Relaxed structures from a DFT study of an adatom of F on free-standing monolayer SnO

They can include metastable forms and reference structures, such as a clean host or a free molecule. Learned potentials proposed many of the starting structures, and made any amorphous part.

A slab (FO50Sn50, charge +1), relaxed in HSE06:
101
Lattice="18.8887 0 0 0 18.8887 0 0 0 18" pbc="T T F"
Sn 13.282 1.827 7.178
Sn 17.144 2.002 7.17
Sn 17.338 16.671 7.196
Sn 13.111 16.817 7.163
Sn 9.462 1.818 7.323
Sn 1.817 2.023 7.307
Sn 9.623 5.5 7.323
Sn 5.751 5.583 7.322
Sn 13.269 5.683 7.324
Sn 1.801 5.779 7.319
Sn 16.87 5.856 7.322
Sn 5.842 9.26 7.313
Sn 1.965 9.356 7.337
Sn 9.507 9.39 7.321
Sn 2.091 13.023 7.34
Sn 17.105 13.086 7.323
Sn 5.714 13.158 7.341
Sn 9.303 13.318 7.317
Sn 13.111 13.285 7.301
Sn 2.005 16.932 7.329
Sn 9.249 17.102 7.32
Sn 5.567 1.999 7.351
Sn 13.107 9.568 7.35
Sn 16.904 9.557 7.365
Sn 5.542 17.113 7.37
O 15.345 16.781 8.22
O 17.202 18.7 8.213
O 13.389 3.621 8.345
O 16.918 3.84 8.31
O 15.083 13.249 8.35
O 11.269 17.025 8.291
O 13.4 18.65 8.346
O 1.843 0.067 8.365
O 11.518 1.695 8.38
O 15.282 1.7 8.352
O 7.529 1.922 8.404
O 7.744 5.486 8.425
O 3.757 5.69 8.364
O 9.615 7.399 8.409
O 13.172 7.62 8.414
O 3.951 9.247 8.42
O 18.863 9.465 8.411
O 5.824 11.162 8.409
O 9.391 11.382 8.378
O 0.195 13.026 8.437
O 2.07 14.948 8.418
O 5.611 15.158 8.413
O 5.496 0.183 8.547
O 18.818 1.959 8.517
O 3.615 2.073 8.5
O 1.718 3.952 8.499
O 18.699 5.835 8.474
O 5.848 7.369 8.548
O 16.819 7.732 8.539
O 14.94 9.627 8.527
O 13.049 11.508 8.517
O 11.16 13.396 8.463
O 17.206 14.91 8.51
O 13.185 15.159 8.527
O 9.253 15.28 8.493
O 0.185 16.83 8.532
O 7.373 17.176 8.538
O 9.407 0.032 8.614
O 9.631 3.591 8.554
O 5.65 3.813 8.623
O 11.507 5.514 8.574
O 15.046 5.727 8.623
O 1.86 7.566 8.612
O 7.722 9.282 8.553
O 11.28 9.499 8.615
O 2.074 11.138 8.572
O 16.98 11.365 8.644
O 3.944 13.053 8.602
O 7.496 13.258 8.606
O 3.727 17.057 8.644
Sn 15.316 18.669 8.937
Sn 11.509 3.61 9.639
Sn 15.155 3.766 9.6
Sn 18.766 3.906 9.626
Sn 15.182 15.031 9.578
Sn 11.209 15.21 9.62
Sn 11.365 18.8 9.597
Sn 0.059 18.85 9.585
Sn 3.65 0.129 9.682
Sn 7.437 0.119 9.699
Sn 7.63 3.719 9.672
Sn 3.685 3.904 9.667
Sn 7.734 7.385 9.652
Sn 3.865 7.468 9.653
Sn 11.375 7.517 9.673
Sn 14.985 7.695 9.699
Sn 18.806 7.653 9.678
Sn 3.967 11.131 9.67
Sn 0.102 11.245 9.685
Sn 7.608 11.26 9.654
Sn 11.198 11.449 9.663
Sn 15.009 11.458 9.678
Sn 0.204 14.914 9.652
Sn 3.839 15.036 9.687
Sn 7.429 15.193 9.683
F 15.414 18.574 10.837

A slab (FO50Sn50, charge +1), relaxed in HSE06:
101
Lattice="18.8887 0 0 0 18.8887 0 0 0 18" pbc="T T F"
Sn 13.141 17.25 7.15
Sn 17.077 12.969 7.151
Sn 12.969 13.143 7.152
Sn 17.25 17.079 7.151
Sn 9.361 1.841 7.339
Sn 5.447 1.889 7.335
Sn 13.369 1.893 7.334
Sn 1.841 1.971 7.339
Sn 17.174 2.043 7.312
Sn 9.443 5.448 7.334
Sn 5.665 5.667 7.311
Sn 1.887 5.885 7.335
Sn 13.046 9.289 7.314
Sn 5.883 9.444 7.335
Sn 9.49 9.362 7.339
Sn 16.848 9.439 7.337
Sn 1.969 9.491 7.34
Sn 2.042 13.045 7.314
Sn 9.438 13.371 7.337
Sn 1.892 16.849 7.336
Sn 9.286 17.174 7.314
Sn 13.226 5.544 7.385
Sn 16.992 5.788 7.386
Sn 5.787 13.226 7.387
Sn 5.542 16.993 7.386
O 17.243 0.029 8.258
O 12.976 11.304 8.258
O 0.028 12.976 8.258
O 14.776 13.227 8.321
O 16.993 14.776 8.321
O 13.226 15.443 8.32
O 15.444 16.994 8.323
O 11.302 17.243 8.256
O 11.419 1.797 8.377
O 7.351 1.865 8.4
O 1.864 3.98 8.399
O 9.466 7.353 8.399
O 3.978 9.466 8.4
O 18.799 9.535 8.379
O 9.535 11.42 8.378
O 1.797 18.8 8.377
O 5.429 0.007 8.523
O 15.34 1.902 8.485
O 5.491 3.783 8.479
O 17.114 3.91 8.527
O 11.324 5.43 8.522
O 7.549 5.492 8.479
O 3.782 5.84 8.479
O 0.005 5.902 8.523
O 13.105 7.421 8.528
O 5.839 7.55 8.48
O 14.877 9.43 8.491
O 5.901 11.325 8.524
O 16.778 11.342 8.522
O 3.91 13.105 8.528
O 11.34 13.442 8.521
O 1.901 14.878 8.489
O 9.428 15.342 8.489
O 18.878 16.779 8.52
O 7.419 17.115 8.529
O 13.44 18.878 8.518
O 9.333 0.089 8.638
O 3.571 1.925 8.617
O 0.089 1.997 8.638
O 9.407 3.572 8.616
O 13.332 3.665 8.582
O 15.109 5.665 8.573
O 16.885 7.666 8.584
O 1.923 7.76 8.618
O 11.243 9.335 8.638
O 7.76 9.408 8.617
O 1.996 11.242 8.639
O 7.666 13.333 8.584
O 5.665 15.109 8.574
O 3.665 16.886 8.584
Sn 15.11 15.11 8.943
Sn 11.338 0.045 9.627
Sn 11.286 11.338 9.629
Sn 14.881 11.335 9.577
Sn 18.881 11.286 9.63
Sn 18.885 14.881 9.575
Sn 11.333 15.34 9.575
Sn 0.045 18.882 9.629
Sn 15.338 18.887 9.574
Sn 7.375 0.077 9.695
Sn 11.352 3.608 9.693
Sn 7.435 3.682 9.663
Sn 15.222 3.773 9.715
Sn 3.68 3.897 9.663
Sn 0.076 3.955 9.695
Sn 7.65 7.436 9.664
Sn 11.255 7.376 9.695
Sn 14.997 7.556 9.717
Sn 3.895 7.651 9.664
Sn 18.866 7.724 9.694
Sn 3.954 11.255 9.695
Sn 7.723 11.353 9.694
Sn 3.773 14.997 9.716
Sn 7.556 15.222 9.717
Sn 3.606 18.867 9.693
F 15.108 15.108 10.85

A slab (FO50Sn50, net moment 1 μB), relaxed in HSE06:
101
Lattice="18.8887 0 0 0 18.8887 0 0 0 18" pbc="T T F"
Sn 16.97 13.278 7.247
Sn 13.064 13.367 7.229
Sn 17.141 16.994 7.189
Sn 13.1 17.097 7.247
Sn 13.261 1.8 7.264
Sn 17.126 1.79 7.252
Sn 1.917 1.928 7.26
Sn 5.542 2.033 7.279
Sn 9.34 1.963 7.283
Sn 13.336 5.533 7.27
Sn 9.522 5.601 7.266
Sn 16.972 5.657 7.282
Sn 1.749 5.818 7.282
Sn 5.599 5.791 7.275
Sn 5.724 9.386 7.294
Sn 9.592 9.351 7.263
Sn 1.764 9.529 7.317
Sn 13.23 9.458 7.254
Sn 16.856 9.567 7.295
Sn 1.951 13.136 7.313
Sn 5.766 13.076 7.31
Sn 9.418 13.241 7.29
Sn 2.046 16.879 7.276
Sn 5.649 16.993 7.304
Sn 9.265 17.108 7.301
O 15.14 17.062 8.183
O 11.299 1.876 8.346
O 7.567 5.705 8.34
O 13.302 7.463 8.335
O 13.119 11.464 8.283
O 14.957 13.417 8.322
O 2.008 18.829 8.326
O 5.563 0.101 8.359
O 15.232 1.719 8.364
O 7.393 2.05 8.43
O 17.068 3.672 8.374
O 1.814 3.903 8.362
O 11.471 5.514 8.406
O 3.639 5.858 8.393
O 9.612 7.434 8.442
O 16.881 7.627 8.355
O 7.723 9.324 8.385
O 3.739 9.447 8.353
O 9.558 11.274 8.362
O 3.899 13.051 8.445
O 18.864 13.247 8.377
O 5.731 15.001 8.38
O 9.307 15.194 8.401
O 16.998 15.18 8.44
O 0.17 16.882 8.376
O 11.148 17.129 8.406
O 17.18 18.774 8.433
O 9.262 0.137 8.479
O 0.117 1.832 8.481
O 3.701 2.015 8.524
O 13.342 3.607 8.46
O 9.428 3.787 8.523
O 5.53 3.967 8.455
O 15.175 5.558 8.528
O 18.769 5.742 8.515
O 1.705 7.702 8.507
O 11.447 9.38 8.515
O 15.007 9.533 8.507
O 18.696 9.589 8.467
O 5.792 11.167 8.525
O 16.836 11.505 8.478
O 7.624 13.115 8.537
O 11.246 13.363 8.496
O 2.037 14.965 8.484
O 13.104 15.297 8.485
O 13.184 18.869 8.524
O 5.675 7.594 8.557
O 1.845 11.335 8.577
O 3.867 16.915 8.559
O 7.423 17.079 8.564
Sn 15.117 15.196 9.403
Sn 15.188 18.795 9.544
Sn 3.774 0.028 9.604
Sn 7.401 0.133 9.621
Sn 11.229 0.069 9.602
Sn 15.21 3.631 9.595
Sn 11.388 3.697 9.596
Sn 0.001 3.781 9.595
Sn 3.663 3.941 9.596
Sn 7.477 3.889 9.599
Sn 11.466 7.446 9.587
Sn 7.653 7.51 9.592
Sn 3.693 7.648 9.615
Sn 15.083 7.562 9.593
Sn 18.722 7.662 9.625
Sn 3.821 11.239 9.638
Sn 7.692 11.202 9.616
Sn 11.363 11.357 9.578
Sn 14.978 11.51 9.614
Sn 3.887 14.982 9.631
Sn 0.06 15.07 9.61
Sn 7.519 15.095 9.635
Sn 11.196 15.246 9.615
Sn 0.153 18.796 9.568
Sn 18.772 11.427 9.65
F 15.954 13.993 10.811

A slab (FO50Sn50, net moment 1 μB), relaxed in HSE06:
101
Lattice="18.8887 0 0 0 18.8887 0 0 0 18" pbc="T T F"
Sn 13.342 1.777 7.319
Sn 17.109 1.889 7.271
Sn 1.819 1.965 7.317
Sn 5.538 1.991 7.343
Sn 9.566 5.513 7.347
Sn 5.694 5.648 7.333
Sn 13.275 5.599 7.346
Sn 1.799 5.808 7.318
Sn 16.91 5.783 7.331
Sn 5.812 9.332 7.336
Sn 1.913 9.439 7.347
Sn 9.513 9.379 7.331
Sn 13.12 9.514 7.338
Sn 5.733 13.169 7.345
Sn 17.012 13.174 7.349
Sn 9.365 13.317 7.321
Sn 13.118 13.328 7.312
Sn 17.182 16.82 7.306
Sn 13.21 16.974 7.277
Sn 9.316 17.132 7.335
Sn 9.443 1.857 7.351
Sn 16.878 9.548 7.351
Sn 1.995 13.09 7.368
Sn 1.952 16.917 7.354
Sn 5.565 17.07 7.353
O 15.215 16.907 8.347
O 1.877 0.004 8.377
O 11.443 1.767 8.419
O 7.464 1.943 8.424
O 16.996 3.828 8.377
O 1.762 3.946 8.447
O 7.658 5.544 8.442
O 3.729 5.756 8.406
O 9.581 7.402 8.447
O 13.182 7.555 8.411
O 3.902 9.355 8.427
O 18.82 9.505 8.417
O 9.438 11.358 8.38
O 15.037 13.27 8.4
O 5.652 15.12 8.431
O 11.27 17.096 8.381
O 17.149 18.78 8.358
O 5.495 0.13 8.49
O 15.297 1.765 8.479
O 18.882 1.935 8.542
O 3.621 2.032 8.533
O 13.368 3.624 8.469
O 18.759 5.838 8.487
O 16.843 7.701 8.511
O 7.713 9.316 8.547
O 14.939 9.575 8.524
O 5.826 11.212 8.464
O 13.06 11.47 8.465
O 0.08 13.097 8.464
O 3.915 13.082 8.546
O 11.193 13.376 8.502
O 2.006 14.958 8.501
O 13.149 15.198 8.515
O 9.311 15.277 8.472
O 7.4 17.147 8.524
O 13.356 18.774 8.528
O 9.368 0.072 8.612
O 9.536 3.643 8.591
O 5.589 3.844 8.576
O 11.463 5.502 8.554
O 15.084 5.683 8.592
O 5.791 7.459 8.555
O 1.844 7.642 8.588
O 11.304 9.451 8.602
O 1.988 11.222 8.601
O 16.918 11.377 8.599
O 7.56 13.252 8.586
O 17.091 14.996 8.565
O 0.128 16.86 8.562
O 3.748 16.99 8.61
Sn 15.331 18.706 9.454
Sn 15.197 3.72 9.648
Sn 18.823 3.876 9.626
Sn 11.241 15.237 9.631
Sn 3.665 0.077 9.666
Sn 7.422 0.108 9.677
Sn 11.458 3.628 9.673
Sn 7.555 3.746 9.671
Sn 3.66 3.905 9.653
Sn 7.688 7.427 9.66
Sn 3.816 7.548 9.656
Sn 11.382 7.485 9.666
Sn 15.004 7.635 9.674
Sn 18.793 7.669 9.665
Sn 3.918 11.206 9.672
Sn 0.007 11.295 9.683
Sn 7.643 11.284 9.657
Sn 11.241 11.424 9.65
Sn 14.976 11.445 9.66
Sn 0.098 14.98 9.703
Sn 3.837 15.035 9.685
Sn 15.14 15.109 9.662
Sn 7.483 15.194 9.666
Sn 0.048 18.821 9.663
Sn 11.359 18.865 9.653
F 16.458 17.542 10.729

A slab (FO50Sn50, charge -1), relaxed in HSE06:
101
Lattice="18.8887 0 0 0 18.8887 0 0 0 18" pbc="T T F"
Sn 2.076 13.035 7.184
Sn 13.421 1.69 7.328
Sn 9.51 1.833 7.275
Sn 17.041 1.81 7.329
Sn 1.75 1.988 7.293
Sn 5.555 2.025 7.254
Sn 9.635 5.475 7.269
Sn 5.736 5.604 7.267
Sn 13.279 5.601 7.275
Sn 1.773 5.783 7.269
Sn 16.872 5.787 7.264
Sn 5.872 9.238 7.253
Sn 1.96 9.392 7.26
Sn 9.507 9.374 7.266
Sn 13.086 9.556 7.253
Sn 16.883 9.585 7.253
Sn 5.72 13.15 7.26
Sn 17.096 13.2 7.295
Sn 9.328 13.337 7.268
Sn 13.122 13.361 7.292
Sn 1.911 16.903 7.295
Sn 13.3 16.959 7.328
Sn 5.526 17.117 7.252
Sn 9.323 17.128 7.264
Sn 17.18 16.819 7.433
O 0.172 12.866 8.104
O 2.245 14.939 8.104
O 7.516 1.96 8.309
O 16.924 3.846 8.325
O 7.737 5.487 8.343
O 3.738 5.718 8.307
O 9.623 7.373 8.343
O 13.152 7.594 8.309
O 3.978 9.236 8.312
O 18.835 9.506 8.301
O 5.876 11.132 8.311
O 9.393 11.371 8.306
O 5.606 15.164 8.299
O 11.264 17.076 8.325
O 1.825 0.111 8.388
O 5.514 0.193 8.397
O 11.496 1.721 8.379
O 3.629 2.085 8.406
O 13.391 3.615 8.379
O 18.712 5.847 8.413
O 16.827 7.737 8.417
O 14.918 9.597 8.397
O 13.025 11.481 8.405
O 14.998 13.285 8.388
O 9.264 15.287 8.411
O 7.375 17.173 8.417
O 9.38 0.061 8.53
O 9.618 3.608 8.516
O 5.633 3.842 8.537
O 1.721 3.961 8.452
O 11.503 5.492 8.515
O 15.05 5.731 8.53
O 5.856 7.363 8.516
O 1.843 7.607 8.526
O 7.747 9.254 8.515
O 11.269 9.476 8.536
O 2.11 11.112 8.531
O 16.89 11.39 8.506
O 4 13 8.53
O 7.504 13.267 8.526
O 11.149 13.39 8.451
O 15.266 16.827 8.472
O 3.722 17.109 8.506
O 17.172 18.732 8.473
O 15.278 1.733 8.58
O 18.809 1.984 8.552
O 13.126 15.19 8.552
O 13.377 18.722 8.58
O 17.145 14.891 8.674
O 0.22 16.853 8.673
Sn 0.092 11.329 9.517
Sn 3.783 15.019 9.516
Sn 3.663 0.122 9.578
Sn 7.423 0.125 9.57
Sn 11.512 3.599 9.607
Sn 7.616 3.716 9.585
Sn 15.173 3.74 9.61
Sn 3.669 3.9 9.582
Sn 18.758 3.914 9.592
Sn 7.75 7.36 9.59
Sn 3.842 7.493 9.572
Sn 11.395 7.494 9.585
Sn 14.986 7.688 9.57
Sn 18.772 7.701 9.569
Sn 3.984 11.128 9.582
Sn 7.618 11.268 9.572
Sn 11.211 11.441 9.582
Sn 14.988 11.448 9.578
Sn 7.41 15.227 9.568
Sn 11.195 15.241 9.592
Sn 11.371 18.827 9.61
Sn 15.122 15.036 9.704
Sn 15.297 18.702 9.714
Sn 0.074 18.876 9.705
Sn 18.766 15.233 10.01
F 17.431 16.571 10.816

A slab (FO50Sn50, charge -1), relaxed in HSE06:
101
Lattice="18.8887 0 0 0 18.8887 0 0 0 18" pbc="T T F"
Sn 13.053 2.058 7.186
Sn 2.003 1.733 7.292
Sn 5.799 1.757 7.267
Sn 9.41 1.944 7.259
Sn 16.919 1.891 7.298
Sn 2.039 5.538 7.254
Sn 17.134 5.508 7.254
Sn 5.619 5.719 7.266
Sn 13.168 5.701 7.26
Sn 9.256 5.854 7.253
Sn 13.353 9.311 7.267
Sn 17.145 9.307 7.263
Sn 1.851 9.493 7.276
Sn 9.391 9.488 7.267
Sn 5.492 9.616 7.27
Sn 9.57 13.068 7.253
Sn 13.375 13.105 7.291
Sn 5.619 13.26 7.276
Sn 16.975 13.282 7.325
Sn 1.709 13.403 7.328
Sn 5.805 16.855 7.264
Sn 9.602 16.866 7.253
Sn 1.829 17.022 7.327
Sn 13.216 17.078 7.295
Sn 16.835 17.163 7.432
O 12.881 0.153 8.103
O 14.956 2.224 8.111
O 5.734 3.722 8.306
O 9.253 3.961 8.312
O 15.183 5.588 8.301
O 11.151 5.857 8.31
O 1.975 7.499 8.309
O 5.503 7.718 8.344
O 11.388 9.374 8.306
O 7.39 9.604 8.344
O 17.093 11.248 8.324
O 7.611 13.133 8.311
O 3.864 16.907 8.325
O 9.523 18.82 8.299
O 3.977 1.704 8.449
O 0.127 1.806 8.391
O 2.099 3.612 8.406
O 0.208 5.498 8.4
O 17.19 7.36 8.416
O 15.303 9.248 8.41
O 13.405 11.133 8.45
O 1.738 11.479 8.379
O 11.496 13.008 8.405
O 3.634 13.373 8.38
O 9.611 14.901 8.397
O 13.301 14.98 8.389
O 7.753 16.811 8.418
O 5.863 18.697 8.411
O 7.624 1.827 8.524
O 11.13 2.095 8.529
O 17.126 3.703 8.507
O 13.02 3.984 8.533
O 3.857 5.615 8.536
O 7.38 5.838 8.514
O 13.285 7.486 8.524
O 9.272 7.728 8.516
O 0.078 9.364 8.529
O 3.625 9.6 8.517
O 9.493 11.25 8.536
O 5.51 11.484 8.516
O 15.206 13.109 8.548
O 5.749 15.034 8.529
O 16.844 15.249 8.469
O 11.405 16.872 8.507
O 18.751 17.153 8.468
O 2.001 18.791 8.55
O 18.739 13.361 8.577
O 1.752 15.26 8.58
O 16.872 0.199 8.677
O 14.907 17.127 8.673
Sn 11.345 0.075 9.517
Sn 15.036 3.766 9.52
Sn 0.139 3.645 9.58
Sn 3.915 3.652 9.581
Sn 7.51 3.825 9.571
Sn 11.145 3.967 9.582
Sn 0.14 7.408 9.571
Sn 15.244 7.394 9.568
Sn 3.732 7.598 9.586
Sn 11.286 7.599 9.571
Sn 7.377 7.731 9.59
Sn 11.457 11.193 9.581
Sn 15.257 11.18 9.59
Sn 7.512 11.375 9.586
Sn 18.844 11.354 9.609
Sn 3.617 11.494 9.608
Sn 7.704 14.97 9.571
Sn 11.463 14.97 9.578
Sn 3.758 15.156 9.61
Sn 3.931 18.742 9.59
Sn 7.718 18.757 9.568
Sn 0.006 0.054 9.704
Sn 15.054 15.104 9.703
Sn 18.719 15.279 9.712
Sn 15.252 18.745 10.013
F 16.587 17.403 10.814

A slab (FO50Sn50, charge -1), relaxed in HSE06:
101
Lattice="18.8887 0 0 0 18.8887 0 0 0 18" pbc="T T F"
Sn 13.05 17.171 7.187
Sn 17.128 1.738 7.255
Sn 2.039 1.756 7.26
Sn 5.622 1.935 7.274
Sn 13.161 1.936 7.263
Sn 9.254 2.079 7.261
Sn 13.346 5.541 7.27
Sn 17.148 5.531 7.263
Sn 1.856 5.711 7.279
Sn 9.38 5.717 7.273
Sn 5.488 5.837 7.275
Sn 9.56 9.294 7.256
Sn 13.373 9.323 7.29
Sn 5.611 9.492 7.279
Sn 16.98 9.503 7.323
Sn 1.711 9.63 7.327
Sn 5.8 13.088 7.268
Sn 9.602 13.09 7.254
Sn 1.822 13.255 7.327
Sn 13.215 13.295 7.29
Sn 1.994 16.85 7.295
Sn 5.802 16.869 7.272
Sn 16.908 17.009 7.299
Sn 9.416 17.055 7.264
Sn 16.833 13.385 7.429
O 12.881 15.26 8.095
O 14.947 17.34 8.119
O 9.258 0.182 8.317
O 15.175 1.823 8.301
O 11.145 2.089 8.321
O 1.978 3.716 8.314
O 5.503 3.934 8.348
O 11.378 5.607 8.309
O 17.099 7.469 8.324
O 7.6 9.365 8.316
O 3.856 13.143 8.325
O 9.529 15.041 8.304
O 5.738 18.828 8.317
O 0.204 1.721 8.4
O 17.189 3.587 8.42
O 15.303 5.476 8.405
O 7.38 5.829 8.356
O 1.744 7.701 8.376
O 11.489 9.229 8.4
O 3.63 9.605 8.387
O 9.607 11.125 8.4
O 13.3 11.195 8.387
O 7.753 13.04 8.417
O 5.863 14.925 8.422
O 3.973 16.818 8.446
O 0.113 16.925 8.388
O 2.093 18.722 8.417
O 13.016 0.217 8.532
O 3.858 1.83 8.541
O 7.383 2.057 8.524
O 13.278 3.722 8.53
O 9.265 3.957 8.521
O 0.084 5.585 8.53
O 3.626 5.818 8.527
O 13.401 7.358 8.459
O 9.479 7.48 8.543
O 5.502 7.712 8.513
O 15.21 9.328 8.543
O 5.742 11.269 8.532
O 16.846 11.47 8.466
O 11.408 13.09 8.506
O 18.745 13.381 8.47
O 7.631 16.936 8.527
O 11.138 17.205 8.535
O 17.114 18.823 8.507
O 18.744 9.583 8.577
O 1.748 11.49 8.575
O 1.99 15.025 8.554
O 14.904 13.344 8.669
O 16.862 15.311 8.672
Sn 15.029 0 9.521
Sn 11.352 15.182 9.517
Sn 7.515 0.043 9.579
Sn 11.147 0.192 9.588
Sn 0.141 3.63 9.574
Sn 15.241 3.626 9.569
Sn 3.733 3.814 9.592
Sn 11.28 3.833 9.578
Sn 7.373 3.954 9.599
Sn 11.449 7.422 9.585
Sn 15.26 7.403 9.59
Sn 7.5 7.606 9.592
Sn 18.85 7.577 9.608
Sn 3.614 7.719 9.61
Sn 7.699 11.2 9.574
Sn 11.463 11.189 9.577
Sn 3.751 11.39 9.612
Sn 3.924 14.973 9.593
Sn 7.722 14.98 9.573
Sn 0.127 18.76 9.582
Sn 3.913 18.759 9.587
Sn 15.054 11.322 9.699
Sn 18.718 11.504 9.71
Sn 18.884 15.171 9.704
Sn 15.243 14.964 10.009
F 16.581 13.627 10.813

A slab (FO50Sn50, charge -2, net moment 1 μB), relaxed in HSE06:
101
Lattice="18.8887 0 0 0 18.8887 0 0 0 18" pbc="T T F"
Sn 13.09 13.051 7.236
Sn 13.212 17.032 7.278
Sn 1.793 1.698 7.429
Sn 5.567 1.765 7.392
Sn 17.066 1.894 7.412
Sn 9.422 2.034 7.367
Sn 13.32 2.105 7.417
Sn 5.454 5.603 7.385
Sn 9.272 5.609 7.395
Sn 1.937 5.707 7.412
Sn 13.292 5.71 7.422
Sn 17.193 5.782 7.416
Sn 9.293 9.28 7.371
Sn 13.178 9.283 7.375
Sn 5.642 9.539 7.41
Sn 17.071 9.522 7.421
Sn 9.535 13.229 7.374
Sn 5.819 13.359 7.419
Sn 1.762 16.884 7.444
Sn 5.773 17.012 7.412
Sn 9.624 17.115 7.37
Sn 1.962 9.68 7.45
Sn 16.811 13.224 7.474
Sn 1.836 13.324 7.477
Sn 16.777 16.882 7.46
O 12.816 15.065 7.908
O 14.877 12.924 8.342
O 11.321 2.167 8.446
O 1.879 3.67 8.439
O 11.264 5.651 8.408
O 5.503 7.562 8.441
O 15.138 9.324 8.411
O 9.376 11.199 8.402
O 9.518 0.192 8.492
O 7.478 1.916 8.49
O 5.445 3.638 8.499
O 17.205 3.895 8.516
O 7.263 5.57 8.526
O 15.288 5.77 8.491
O 2.012 7.715 8.464
O 11.138 9.17 8.463
O 13.018 11.032 8.523
O 5.8 11.477 8.532
O 3.916 13.366 8.503
O 9.631 15.202 8.459
O 3.813 16.96 8.459
O 7.747 17.096 8.522
O 16.939 18.851 8.505
O 13.244 0.365 8.59
O 3.664 1.671 8.561
O 15.268 2.082 8.556
O 9.208 7.368 8.617
O 17.204 7.646 8.607
O 7.445 9.372 8.629
O 0.127 9.598 8.592
O 3.853 9.65 8.649
O 11.291 13.048 8.623
O 7.74 13.314 8.608
O 18.819 13.267 8.596
O 5.855 15.213 8.63
O 18.724 16.867 8.561
O 14.908 17.11 8.564
O 11.457 17.24 8.582
O 1.772 18.694 8.645
O 5.705 18.828 8.633
O 18.871 1.801 8.669
O 9.29 3.857 8.665
O 13.329 3.941 8.69
O 3.683 5.631 8.708
O 0.2 5.761 8.653
O 13.213 7.475 8.69
O 16.979 11.311 8.654
O 1.973 11.536 8.688
O 16.786 15.046 8.684
O 1.898 15.119 8.693
Sn 11.553 15.097 9.563
Sn 15.073 0.026 9.71
Sn 7.651 0.055 9.687
Sn 11.405 0.207 9.677
Sn 3.659 3.643 9.707
Sn 7.368 3.735 9.703
Sn 0.09 3.775 9.721
Sn 11.308 3.889 9.706
Sn 15.286 3.902 9.716
Sn 11.223 7.439 9.697
Sn 7.349 7.467 9.71
Sn 3.762 7.649 9.721
Sn 15.205 7.612 9.702
Sn 0.159 7.702 9.733
Sn 11.243 11.143 9.658
Sn 7.63 11.355 9.696
Sn 15.012 11.352 9.718
Sn 3.88 11.535 9.747
Sn 3.844 15.166 9.72
Sn 7.795 15.215 9.707
Sn 3.731 18.738 9.728
Sn 18.83 11.463 9.814
Sn 18.705 15.077 9.849
Sn 18.741 18.732 9.756
Sn 15.397 15.155 10.365
F 16.443 13.336 10.764

A slab (FO50Sn50, charge -2, net moment 1 μB), relaxed in HSE06:
101
Lattice="18.8887 0 0 0 18.8887 0 0 0 18" pbc="T T F"
Sn 16.83 17.167 6.912
Sn 2.123 12.987 7.177
Sn 13.446 1.662 7.275
Sn 17.038 1.846 7.268
Sn 9.469 1.851 7.269
Sn 1.734 2.016 7.344
Sn 5.497 2.053 7.29
Sn 9.638 5.474 7.283
Sn 5.729 5.618 7.289
Sn 13.259 5.642 7.269
Sn 1.775 5.796 7.277
Sn 16.818 5.83 7.252
Sn 5.893 9.218 7.267
Sn 1.948 9.392 7.275
Sn 9.492 9.382 7.289
Sn 13.06 9.616 7.291
Sn 16.859 9.653 7.263
Sn 5.716 13.161 7.274
Sn 9.314 13.336 7.277
Sn 13.094 13.376 7.344
Sn 13.263 16.961 7.268
Sn 5.458 17.138 7.264
Sn 9.279 17.179 7.253
Sn 17.156 13.371 7.452
Sn 1.74 16.848 7.451
O 0.235 12.82 8.072
O 2.295 14.881 8.063
O 11.498 1.712 8.308
O 7.464 1.997 8.315
O 13.395 3.61 8.307
O 16.838 3.918 8.303
O 3.742 5.76 8.313
O 13.116 7.649 8.315
O 3.996 9.217 8.297
O 18.814 9.52 8.306
O 5.894 11.117 8.296
O 9.348 11.368 8.312
O 5.587 15.181 8.308
O 15.269 16.76 8.343
O 11.192 17.161 8.302
O 17.239 18.728 8.342
O 5.477 0.2 8.399
O 7.748 5.485 8.352
O 18.687 5.867 8.362
O 9.625 7.363 8.354
O 16.799 7.761 8.414
O 14.913 9.636 8.402
O 9.244 15.312 8.365
O 7.346 17.197 8.416
O 9.323 0.121 8.538
O 1.768 0.218 8.495
O 15.291 1.718 8.548
O 3.634 2.118 8.487
O 18.767 2.132 8.464
O 9.62 3.601 8.523
O 1.743 4.019 8.499
O 11.511 5.493 8.525
O 14.987 5.784 8.539
O 1.826 7.619 8.538
O 16.877 11.442 8.51
O 12.993 11.477 8.49
O 7.491 13.285 8.537
O 14.895 13.343 8.491
O 11.09 13.366 8.501
O 12.977 15.23 8.462
O 3.671 17.125 8.513
O 5.616 3.889 8.572
O 5.872 7.358 8.552
O 7.75 9.238 8.553
O 11.221 9.495 8.57
O 2.133 11.074 8.567
O 4.028 12.972 8.562
O 13.392 18.707 8.55
O 17.161 14.577 9.161
O 0.535 16.838 9.161
Sn 0.086 11.344 9.524
Sn 3.764 15.025 9.522
Sn 3.617 0.121 9.614
Sn 7.379 0.147 9.569
Sn 11.537 3.573 9.565
Sn 7.6 3.727 9.597
Sn 15.138 3.746 9.576
Sn 3.655 3.943 9.623
Sn 18.709 3.951 9.562
Sn 7.762 7.348 9.612
Sn 3.836 7.506 9.581
Sn 11.385 7.512 9.597
Sn 14.963 7.731 9.569
Sn 18.737 7.708 9.552
Sn 4.006 11.102 9.59
Sn 7.604 11.275 9.581
Sn 11.167 11.455 9.624
Sn 14.992 11.497 9.614
Sn 7.401 15.259 9.553
Sn 11.159 15.289 9.563
Sn 15.326 18.672 9.619
Sn 11.363 18.859 9.577
Sn 15.199 15.089 9.772
Sn 0.021 18.8 9.772
Sn 18.79 15.209 10.31
F 17.452 16.544 11.088
